Relaxed structures from a DFT study of atomic Cl adsorbed on bare InAs(110)

They can include metastable forms and reference structures, such as a clean host or a free molecule. Learned potentials proposed many of the starting structures, and made any amorphous part.

A slab (As30ClIn30, net moment 1 μB), relaxed in r2SCAN+rVV10 with the first 24 atoms held:
61
Lattice="12.9027 0 0 0 12.1648 0 0 0 26" pbc="T T F"
As 2.15 1.718 5.001
As 6.451 1.719 5
As 10.752 1.718 5.001
As 2.151 7.801 5
As 6.451 7.801 5
As 10.752 7.801 5
In 0 0.429 5.724
In 4.301 0.43 5.723
In 8.601 0.43 5.723
In 0 6.512 5.723
In 4.301 6.512 5.723
In 8.602 6.512 5.723
In 2.15 3.001 7.326
In 6.451 3 7.326
In 10.753 3.001 7.326
In 2.151 9.083 7.326
In 6.451 9.083 7.326
In 10.752 9.083 7.326
As 0 4.536 7.421
As 4.301 4.535 7.42
As 8.602 4.535 7.42
As 0 10.617 7.421
As 4.301 10.618 7.421
As 8.602 10.618 7.421
As 6.449 7.608 9.544
In 8.61 0.012 9.554
As 2.151 1.537 9.557
As 6.452 1.555 9.563
As 10.761 1.552 9.558
In 4.283 6.085 9.553
In 8.617 6.082 9.556
In 12.892 6.062 9.576
As 2.136 7.631 9.569
As 10.759 7.636 9.572
In 12.899 12.149 9.579
In 4.307 12.155 9.581
As 4.31 4.485 11.655
As 8.611 4.5 11.678
As 12.87 4.494 11.705
In 6.499 9.165 11.705
As 4.305 10.634 11.748
As 12.894 10.63 11.74
As 8.615 10.693 11.687
In 2.128 2.971 11.804
In 2.147 9.11 11.788
In 10.718 9.123 11.791
In 6.475 2.933 11.853
In 10.729 2.901 11.861
In 4.101 6.421 13.359
In 8.828 6.436 13.391
In 12.891 6.482 13.372
In 12.858 0.439 13.468
In 4.317 0.459 13.463
In 8.535 0.135 13.796
As 6.464 7.521 13.798
As 2.131 1.72 14.135
As 2.102 7.821 14.137
As 6.454 1.737 14.168
As 10.688 1.663 14.176
As 10.816 7.856 14.157
Cl 8.265 10.48 15.388
